Relaxed structures from a DFT study of pyridine adsorbed on Mo(110), with half a layer of O in threefold hollows (2×1)

They can include metastable forms and reference structures, such as a clean host or a free molecule. Learned potentials proposed many of the starting structures, and made any amorphous part.

A slab (C5H5Mo64NO8), relaxed in r2SCAN+rVV10 with the first 32 atoms held:
83
Lattice="10.8912 0 0 -3.6304 10.2683 0 0 0 29" pbc="T T F"
Mo 0.908 1.284 5
Mo 3.63 1.284 5
Mo 6.353 1.284 5
Mo 9.076 1.284 5
Mo 0 3.851 5
Mo 2.723 3.851 5
Mo 5.446 3.851 5
Mo 8.168 3.851 5
Mo -0.908 6.418 5
Mo 1.815 6.418 5
Mo 4.538 6.418 5
Mo 7.261 6.418 5
Mo -1.815 8.985 5
Mo 0.908 8.985 5
Mo 3.63 8.985 5
Mo 6.353 8.985 5
Mo 0 0 7.223
Mo 2.723 0 7.223
Mo 5.446 0 7.223
Mo 8.168 0 7.223
Mo -0.908 2.567 7.223
Mo 1.815 2.567 7.223
Mo 4.538 2.567 7.223
Mo 7.261 2.567 7.223
Mo -1.815 5.134 7.223
Mo 0.908 5.134 7.223
Mo 3.63 5.134 7.223
Mo 6.353 5.134 7.223
Mo -2.723 7.701 7.223
Mo 0 7.701 7.223
Mo 2.723 7.701 7.223
Mo 5.446 7.701 7.223
Mo 3.608 1.301 9.429
Mo 9.059 1.293 9.427
Mo 2.701 3.865 9.429
Mo 8.156 3.873 9.441
Mo 1.799 6.433 9.424
Mo 7.265 6.417 9.449
Mo 0.891 9.012 9.422
Mo 6.33 9 9.421
Mo 0.897 1.29 9.486
Mo 6.349 1.292 9.478
Mo -0.021 3.876 9.491
Mo 5.438 3.859 9.483
Mo -0.904 6.431 9.486
Mo 4.534 6.423 9.48
Mo -1.822 8.997 9.475
Mo 3.624 8.991 9.482
Mo 5.328 0.079 11.627
Mo 10.781 0.064 11.639
Mo 4.411 2.64 11.629
Mo 9.861 2.659 11.614
Mo 3.502 5.218 11.628
Mo 2.62 7.781 11.622
Mo 8.054 7.797 11.59
Mo 1.818 2.534 11.699
Mo 7.247 2.517 11.667
Mo 0.916 5.11 11.689
Mo 6.348 5.092 11.682
Mo 0.018 7.672 11.672
Mo 5.463 7.665 11.691
Mo -0.897 10.243 11.695
Mo 4.558 10.232 11.696
Mo 8.944 5.126 11.821
O 1.283 0.907 12.821
O 6.75 0.897 12.815
O 0.398 3.477 12.822
O 5.828 3.461 12.811
O 4.942 6.037 12.812
O -1.409 8.609 12.804
O 4.027 8.609 12.814
O -0.41 6.108 12.85
N 8.345 4.998 14.042
H 8.216 2.934 14.133
H -2.362 7.056 14.221
C 8.113 3.851 14.703
C 8.271 6.144 14.746
C 7.76 3.805 16.038
C 7.91 6.182 16.079
H 7.58 2.845 16.502
H 7.852 7.139 16.581
C 7.638 4.994 16.742
H 7.347 4.993 17.785

A slab (C5H5Mo64NO8), relaxed in r2SCAN+rVV10 with the first 32 atoms held:
83
Lattice="10.8912 0 0 -3.6304 10.2683 0 0 0 29" pbc="T T F"
Mo 0.908 1.284 5
Mo 3.63 1.284 5
Mo 6.353 1.284 5
Mo 9.076 1.284 5
Mo 0 3.851 5
Mo 2.723 3.851 5
Mo 5.446 3.851 5
Mo 8.168 3.851 5
Mo -0.908 6.418 5
Mo 1.815 6.418 5
Mo 4.538 6.418 5
Mo 7.261 6.418 5
Mo -1.815 8.985 5
Mo 0.908 8.985 5
Mo 3.63 8.985 5
Mo 6.353 8.985 5
Mo 0 0 7.223
Mo 2.723 0 7.223
Mo 5.446 0 7.223
Mo 8.168 0 7.223
Mo -0.908 2.567 7.223
Mo 1.815 2.567 7.223
Mo 4.538 2.567 7.223
Mo 7.261 2.567 7.223
Mo -1.815 5.134 7.223
Mo 0.908 5.134 7.223
Mo 3.63 5.134 7.223
Mo 6.353 5.134 7.223
Mo -2.723 7.701 7.223
Mo 0 7.701 7.223
Mo 2.723 7.701 7.223
Mo 5.446 7.701 7.223
Mo 3.606 1.291 9.423
Mo 9.062 1.298 9.425
Mo 2.703 3.864 9.427
Mo 8.142 3.875 9.443
Mo 1.8 6.428 9.431
Mo 0.891 9.004 9.427
Mo 6.333 9.002 9.419
Mo 0.901 1.293 9.485
Mo 6.352 1.289 9.476
Mo -0.014 3.868 9.492
Mo 5.429 3.851 9.474
Mo -0.905 6.425 9.491
Mo 4.544 6.414 9.489
Mo 7.241 6.419 9.452
Mo -1.823 8.991 9.476
Mo 3.624 8.992 9.479
Mo 5.339 0.077 11.631
Mo 10.788 0.081 11.635
Mo 9.884 2.648 11.624
Mo 4.427 2.655 11.61
Mo 3.538 5.219 11.637
Mo 2.617 7.784 11.623
Mo 8.062 7.827 11.598
Mo 1.832 2.536 11.698
Mo 7.254 2.523 11.661
Mo 0.941 5.104 11.701
Mo 8.984 5.188 11.679
Mo 0.023 7.665 11.693
Mo 5.452 7.673 11.682
Mo -0.882 10.245 11.694
Mo 4.563 10.24 11.689
Mo 6.413 5.125 11.812
O 1.307 0.909 12.823
O 6.763 0.904 12.81
O 5.818 3.407 12.828
O 0.409 3.476 12.826
O -0.466 6.052 12.837
O 4.916 6.074 12.842
O -1.384 8.621 12.814
O 4.035 8.621 12.809
N 7.58 5.298 13.832
H 7.214 7.336 13.954
H 7.884 3.257 14.076
C 8.157 4.237 14.445
C 7.764 6.509 14.404
C 9.018 4.371 15.523
C -2.301 6.718 15.486
H 9.485 3.486 15.934
H -2.174 7.723 15.864
C -1.626 5.633 16.036
H -0.937 5.771 16.859

A slab (C5H5Mo64NO8), relaxed in r2SCAN+rVV10 with the first 32 atoms held:
83
Lattice="10.8912 0 0 -3.6304 10.2683 0 0 0 29" pbc="T T F"
Mo 0.908 1.284 5
Mo 3.63 1.284 5
Mo 6.353 1.284 5
Mo 9.076 1.284 5
Mo 0 3.851 5
Mo 2.723 3.851 5
Mo 5.446 3.851 5
Mo 8.168 3.851 5
Mo -0.908 6.418 5
Mo 1.815 6.418 5
Mo 4.538 6.418 5
Mo 7.261 6.418 5
Mo -1.815 8.985 5
Mo 0.908 8.985 5
Mo 3.63 8.985 5
Mo 6.353 8.985 5
Mo 0 0 7.223
Mo 2.723 0 7.223
Mo 5.446 0 7.223
Mo 8.168 0 7.223
Mo -0.908 2.567 7.223
Mo 1.815 2.567 7.223
Mo 4.538 2.567 7.223
Mo 7.261 2.567 7.223
Mo -1.815 5.134 7.223
Mo 0.908 5.134 7.223
Mo 3.63 5.134 7.223
Mo 6.353 5.134 7.223
Mo -2.723 7.701 7.223
Mo 0 7.701 7.223
Mo 2.723 7.701 7.223
Mo 5.446 7.701 7.223
Mo 3.619 1.305 9.441
Mo 9.054 1.298 9.43
Mo 2.727 3.85 9.45
Mo 8.152 3.866 9.424
Mo 1.792 6.432 9.421
Mo 7.245 6.445 9.423
Mo 0.891 8.994 9.427
Mo 6.331 9.002 9.429
Mo 0.901 1.292 9.483
Mo 6.333 1.308 9.491
Mo -0.004 3.856 9.48
Mo 5.449 3.863 9.486
Mo -0.914 6.424 9.482
Mo 4.532 6.43 9.475
Mo -1.819 8.993 9.478
Mo 3.62 8.991 9.487
Mo 5.324 0.092 11.613
Mo 10.764 0.072 11.63
Mo 9.855 2.652 11.628
Mo 3.516 5.23 11.59
Mo 8.974 5.213 11.622
Mo 2.613 7.765 11.639
Mo 8.051 7.781 11.627
Mo 1.81 2.525 11.682
Mo 7.27 2.543 11.689
Mo 0.925 5.098 11.691
Mo 6.371 5.105 11.672
Mo 0.021 7.664 11.695
Mo 5.457 7.676 11.695
Mo -0.922 10.218 11.667
Mo 4.541 10.235 11.699
Mo 4.407 2.559 11.82
O 1.29 0.893 12.811
O 6.752 0.91 12.822
O 0.404 3.469 12.812
O 5.944 3.54 12.85
O -0.51 6.042 12.814
O 4.946 6.041 12.804
O -1.418 8.599 12.815
O 4.005 8.608 12.821
N 3.814 2.423 14.041
H 3.687 0.359 14.121
H 3.997 4.481 14.23
C 3.589 1.273 14.698
C 3.746 3.566 14.752
C 3.253 1.219 16.037
C 3.402 3.595 16.09
H 3.08 0.255 16.497
H 3.35 4.549 16.598
C 3.14 2.403 16.749
H 2.864 2.396 17.796

A slab (C5H5Mo64NO8), relaxed in r2SCAN+rVV10 with the first 32 atoms held:
83
Lattice="10.8912 0 0 -3.6304 10.2683 0 0 0 29" pbc="T T F"
Mo 0.908 1.284 5
Mo 3.63 1.284 5
Mo 6.353 1.284 5
Mo 9.076 1.284 5
Mo 0 3.851 5
Mo 2.723 3.851 5
Mo 5.446 3.851 5
Mo 8.168 3.851 5
Mo -0.908 6.418 5
Mo 1.815 6.418 5
Mo 4.538 6.418 5
Mo 7.261 6.418 5
Mo -1.815 8.985 5
Mo 0.908 8.985 5
Mo 3.63 8.985 5
Mo 6.353 8.985 5
Mo 0 0 7.223
Mo 2.723 0 7.223
Mo 5.446 0 7.223
Mo 8.168 0 7.223
Mo -0.908 2.567 7.223
Mo 1.815 2.567 7.223
Mo 4.538 2.567 7.223
Mo 7.261 2.567 7.223
Mo -1.815 5.134 7.223
Mo 0.908 5.134 7.223
Mo 3.63 5.134 7.223
Mo 6.353 5.134 7.223
Mo -2.723 7.701 7.223
Mo 0 7.701 7.223
Mo 2.723 7.701 7.223
Mo 5.446 7.701 7.223
Mo 3.614 1.294 9.428
Mo 9.054 1.301 9.428
Mo 2.711 3.873 9.441
Mo 8.146 3.865 9.429
Mo 1.82 6.417 9.45
Mo 7.245 6.433 9.423
Mo 0.884 9 9.421
Mo 6.337 9.012 9.422
Mo 0.903 1.292 9.478
Mo 6.343 1.29 9.487
Mo -0.007 3.859 9.483
Mo 5.425 3.876 9.492
Mo -0.912 6.424 9.48
Mo 4.541 6.43 9.487
Mo -1.822 8.992 9.482
Mo 3.624 8.997 9.474
Mo 5.336 0.065 11.639
Mo 10.774 0.08 11.627
Mo 9.856 2.64 11.629
Mo 4.414 2.662 11.617
Mo 8.948 5.219 11.628
Mo 2.607 7.8 11.588
Mo 8.066 7.782 11.622
Mo 1.802 2.518 11.668
Mo 7.263 2.535 11.699
Mo 0.903 5.093 11.682
Mo 6.362 5.111 11.689
Mo 0.017 7.666 11.691
Mo 5.464 7.673 11.672
Mo -0.887 10.233 11.696
Mo 4.55 10.245 11.693
Mo 3.5 5.125 11.825
O 1.304 0.899 12.816
O 6.728 0.908 12.82
O 0.381 3.461 12.81
O 5.845 3.479 12.823
O -0.503 6.037 12.812
O -1.418 8.61 12.814
O 4.041 8.612 12.803
O 5.036 6.108 12.851
N 2.88 5.034 14.043
H 2.7 2.975 14.166
H 3.116 7.09 14.194
C 2.614 3.904 14.72
C 2.827 6.193 14.728
C 2.246 3.89 16.052
C 2.452 6.262 16.057
H 2.039 2.942 16.53
H 2.412 7.229 16.541
C 2.144 5.092 16.735
H 1.842 5.116 17.774

A slab (C5H5Mo64NO8), relaxed in r2SCAN+rVV10 with the first 32 atoms held:
83
Lattice="10.8912 0 0 -3.6304 10.2683 0 0 0 29" pbc="T T F"
Mo 0.908 1.284 5
Mo 3.63 1.284 5
Mo 6.353 1.284 5
Mo 9.076 1.284 5
Mo 0 3.851 5
Mo 2.723 3.851 5
Mo 5.446 3.851 5
Mo 8.168 3.851 5
Mo -0.908 6.418 5
Mo 1.815 6.418 5
Mo 4.538 6.418 5
Mo 7.261 6.418 5
Mo -1.815 8.985 5
Mo 0.908 8.985 5
Mo 3.63 8.985 5
Mo 6.353 8.985 5
Mo 0 0 7.223
Mo 2.723 0 7.223
Mo 5.446 0 7.223
Mo 8.168 0 7.223
Mo -0.908 2.567 7.223
Mo 1.815 2.567 7.223
Mo 4.538 2.567 7.223
Mo 7.261 2.567 7.223
Mo -1.815 5.134 7.223
Mo 0.908 5.134 7.223
Mo 3.63 5.134 7.223
Mo 6.353 5.134 7.223
Mo -2.723 7.701 7.223
Mo 0 7.701 7.223
Mo 2.723 7.701 7.223
Mo 5.446 7.701 7.223
Mo 3.615 1.296 9.428
Mo 9.056 1.302 9.419
Mo -0.025 3.839 9.446
Mo 2.693 3.874 9.449
Mo 8.137 3.853 9.407
Mo 7.246 6.431 9.419
Mo 6.342 9.006 9.418
Mo 0.905 1.292 9.48
Mo 6.343 1.289 9.481
Mo 5.421 3.87 9.491
Mo -0.908 6.419 9.479
Mo 1.801 6.423 9.459
Mo 4.531 6.435 9.498
Mo -1.811 8.985 9.484
Mo 0.902 8.985 9.451
Mo 3.646 9.002 9.466
Mo 5.353 0.089 11.629
Mo 10.801 0.078 11.62
Mo 4.429 2.656 11.631
Mo 9.876 2.681 11.601
Mo 8.948 5.192 11.596
Mo 8.076 7.802 11.617
Mo 1.817 2.54 11.685
Mo 7.272 2.544 11.69
Mo 0.893 5.113 11.741
Mo 6.354 5.108 11.682
Mo 3.515 5.205 11.719
Mo 0.042 7.707 11.74
Mo 5.481 7.689 11.678
Mo 2.619 7.773 11.703
Mo -0.877 10.249 11.699
Mo 4.566 10.25 11.67
O 1.312 0.913 12.808
O 6.761 0.911 12.812
O 0.396 3.429 12.838
O 5.841 3.481 12.82
O -0.631 6.015 12.797
O 5.007 6.089 12.829
O -1.415 8.639 12.828
O 4.151 8.672 12.832
N 2.057 5.798 13.43
C 1.735 7.183 13.728
H 0.645 7.335 13.875
H 2.648 3.976 14.286
C 2.689 5.052 14.412
C 2.484 7.794 14.803
H 2.345 8.856 14.969
C 3.327 5.644 15.46
C 3.3 7.056 15.604
H 3.841 5.022 16.181
H 3.859 7.532 16.398

A slab (C5H5Mo64NO8), relaxed in rev-vdW-DF2 with the first 32 atoms held:
83
Lattice="10.9054 0 0 -3.6351 10.2817 0 0 0 29.0377" pbc="T T F"
Mo 0.909 1.286 5.007
Mo 3.635 1.286 5.007
Mo 6.361 1.286 5.007
Mo 9.088 1.286 5.007
Mo 0 3.856 5.007
Mo 2.727 3.856 5.007
Mo 5.453 3.856 5.007
Mo 8.179 3.856 5.007
Mo -0.909 6.426 5.007
Mo 1.817 6.426 5.007
Mo 4.544 6.426 5.007
Mo 7.27 6.426 5.007
Mo -1.817 8.997 5.007
Mo 0.909 8.997 5.007
Mo 3.635 8.997 5.007
Mo 6.361 8.997 5.007
Mo 0 0 7.232
Mo 2.727 0 7.232
Mo 5.453 0 7.232
Mo 8.179 0 7.232
Mo -0.909 2.57 7.232
Mo 1.817 2.57 7.232
Mo 4.544 2.57 7.232
Mo 7.27 2.57 7.232
Mo -1.817 5.141 7.232
Mo 0.909 5.141 7.232
Mo 3.635 5.141 7.232
Mo 6.361 5.141 7.232
Mo -2.727 7.711 7.232
Mo 0 7.711 7.232
Mo 2.727 7.711 7.232
Mo 5.453 7.711 7.232
Mo 3.61 1.295 9.433
Mo 9.072 1.3 9.436
Mo 2.705 3.869 9.437
Mo 1.802 6.438 9.442
Mo 0.891 9.017 9.436
Mo 6.34 9.015 9.43
Mo 0.9 1.296 9.497
Mo 6.359 1.291 9.486
Mo -0.015 3.874 9.505
Mo 5.436 3.858 9.488
Mo 8.15 3.881 9.454
Mo -0.908 6.434 9.502
Mo 4.55 6.422 9.501
Mo 7.249 6.427 9.465
Mo -1.826 9.004 9.487
Mo 3.628 9.004 9.491
Mo 5.342 0.083 11.645
Mo 4.429 2.664 11.626
Mo 9.894 2.656 11.639
Mo 2.617 7.803 11.637
Mo 8.071 7.843 11.613
Mo 10.798 0.09 11.651
Mo 1.827 2.546 11.707
Mo 7.254 2.532 11.671
Mo 0.935 5.117 11.711
Mo 3.539 5.23 11.651
Mo 8.994 5.206 11.693
Mo 0.015 7.683 11.701
Mo 5.451 7.687 11.692
Mo -0.892 10.266 11.702
Mo 4.56 10.26 11.699
Mo 6.414 5.138 11.833
O 1.313 0.914 12.847
O 6.775 0.908 12.834
O 0.413 3.484 12.849
O -1.381 8.638 12.837
O 4.045 8.635 12.832
O 5.826 3.415 12.853
O -0.461 6.067 12.859
O 4.918 6.084 12.869
N 7.593 5.317 13.837
H 7.182 7.359 13.976
H 7.931 3.268 14.075
C 8.194 4.259 14.446
C 7.755 6.535 14.419
C 9.063 4.408 15.524
C -2.318 6.755 15.501
H 9.554 3.524 15.931
H -2.207 7.768 15.886
C -1.614 5.676 16.042
H -0.915 5.824 16.866

A slab (C5H5Mo64NO8), relaxed in vdW-DF2 with the first 32 atoms held:
83
Lattice="11.1831 0 0 -3.7277 10.5435 0 0 0 29.7772" pbc="T T F"
Mo 0.932 1.318 5.134
Mo 3.727 1.318 5.134
Mo 6.523 1.318 5.134
Mo 9.319 1.318 5.134
Mo 0 3.954 5.134
Mo 2.796 3.954 5.134
Mo 5.592 3.954 5.134
Mo 8.387 3.954 5.134
Mo -0.932 6.59 5.134
Mo 1.864 6.59 5.134
Mo 4.66 6.59 5.134
Mo 7.456 6.59 5.134
Mo -1.864 9.226 5.134
Mo 0.932 9.226 5.134
Mo 3.727 9.226 5.134
Mo 6.523 9.226 5.134
Mo 0 0 7.417
Mo 2.796 0 7.417
Mo 5.592 0 7.417
Mo 8.387 0 7.417
Mo -0.932 2.636 7.417
Mo 1.864 2.636 7.417
Mo 4.66 2.636 7.417
Mo 7.456 2.636 7.417
Mo -1.864 5.272 7.417
Mo 0.932 5.272 7.417
Mo 3.727 5.272 7.417
Mo 6.523 5.272 7.417
Mo -2.796 7.907 7.417
Mo 0 7.907 7.417
Mo 2.796 7.907 7.417
Mo 5.592 7.907 7.417
Mo 0.928 1.327 9.739
Mo 3.702 1.325 9.675
Mo 6.523 1.323 9.732
Mo 9.302 1.335 9.678
Mo -0.008 3.967 9.743
Mo 2.773 3.968 9.678
Mo 5.579 3.958 9.734
Mo 8.352 3.978 9.693
Mo -0.928 6.596 9.743
Mo 1.849 6.603 9.686
Mo 4.671 6.584 9.748
Mo 7.429 6.593 9.705
Mo -1.87 9.232 9.73
Mo 0.913 9.243 9.681
Mo 3.724 9.234 9.735
Mo 6.501 9.245 9.67
Mo 5.466 0.086 11.946
Mo 11.061 0.084 11.945
Mo 4.53 2.726 11.922
Mo 10.132 2.728 11.938
Mo 3.622 5.357 11.948
Mo 2.67 8.002 11.938
Mo 8.266 8.043 11.91
Mo 1.894 2.597 12.009
Mo 7.471 2.595 11.982
Mo 0.988 5.237 12.02
Mo 9.233 5.346 11.95
Mo 0.042 7.869 12.015
Mo 5.616 7.872 11.998
Mo -0.892 10.511 12.01
Mo 4.697 10.512 12.003
Mo 6.629 5.268 12.174
O 1.345 0.925 13.142
O 6.95 0.926 13.133
O 5.965 3.492 13.143
O 0.421 3.566 13.143
O -1.43 8.834 13.139
O 4.152 8.847 13.131
O -0.507 6.201 13.15
O 5.029 6.231 13.16
N 7.581 5.437 14.485
H 7.324 7.5 14.543
H 7.841 3.387 14.711
C 7.683 6.642 15.098
C 7.981 4.347 15.185
C 8.223 6.806 16.37
C 8.537 4.43 16.461
H 8.292 7.8 16.791
H 8.855 3.524 16.958
C 8.676 5.681 17.063
H 9.118 5.777 18.046
